Computed properties of Ca2Os2Si2C (C2/m)

This crystal was modelled from Ca2Fe2Ge2C (C2/m; itself a constructed crystal) by replacing Fe by Os, then replacing Ge by Si.

How was it computed?
The geometry is from r2SCAN (our DFT code, 500 eV cutoff) under symmetry constraints. Values from the hybrid HSE06 (our DFT code), PBEsol (our DFT code) and the machine-learned potential PET-OMat-S follow a separate relaxation.

Computing times, on virtual CPUs of a shared AMD EPYC server
Method | k-points | One run
r2SCAN (our DFT code) | 9×9×6 | 85 s on 1 CPU
PBEsol (our DFT code) | 9×9×6 | 52 s on 1 CPU
r2SCAN+SOC (our DFT code) | 9×9×6 | 1.9 min on 2 CPUs
SCAN+rVV10 (VASP) | 9×9×6 | not given
HSE06 (our DFT code) | 7×7×5 | 49 s on 4 CPUs
PET-OMat-S | n/a | under 1 s on 1 CPU
One run is the wall time to compute the 7-atom cell from scratch, at fixed geometry with those k-points, plus any analysis of its bands, orbitals and charges, which differs between methods.

The formation energy's elemental references include diamond-cubic C. HSE06 tends to make a metal's bands too wide and its moments too large, so a GGA is often nearer to measurement. The density of states is a broadened average over interpolated bands, and can be 20% or more from the value at the Fermi level itself.

Where are the atoms?
The crystal is monoclinic (C2/m). Its primitive cell in extended XYZ format, in Å:
7
Lattice="-2.0392 -3.5332 4.2515 2.0392 -3.5332 4.2515 0 7.1185 -0.113" pbc="T T T"
C 0 0 0
Ca 0 1.947 3.579
Ca 0 -1.895 4.811
Os 0 -0.77 1.712
Os 0 0.822 6.678
Si 0 3.975 1.224
Si 0 -3.923 7.166

What does the calculation predict?
Property | r2SCAN | HSE06 | PBEsol | PET-OMat-S
Formation energy (eV/atom) | −0.592 | −0.517 | −0.508 | −0.505
Volume per atom (Å³) | 17.40 | 17.29 | 17.04 | 17.58
Bulk modulus (GPa) | n/a | 108 | 111 | 102
Density of states within 0.4 eV of E_F (states/eV per atom) | 0.34 | 0.27 | 0.37 | n/a
Shear modulus (GPa) | n/a | 70 | 65 | 59
Debye temperature from elasticity (K) | n/a | 395 | 381 | 366

It has no band gap in r2SCAN. It has none in HSE06 either.

What is known of its stability?
At 0 K, r2SCAN finds no imaginary vibration at the zone centre.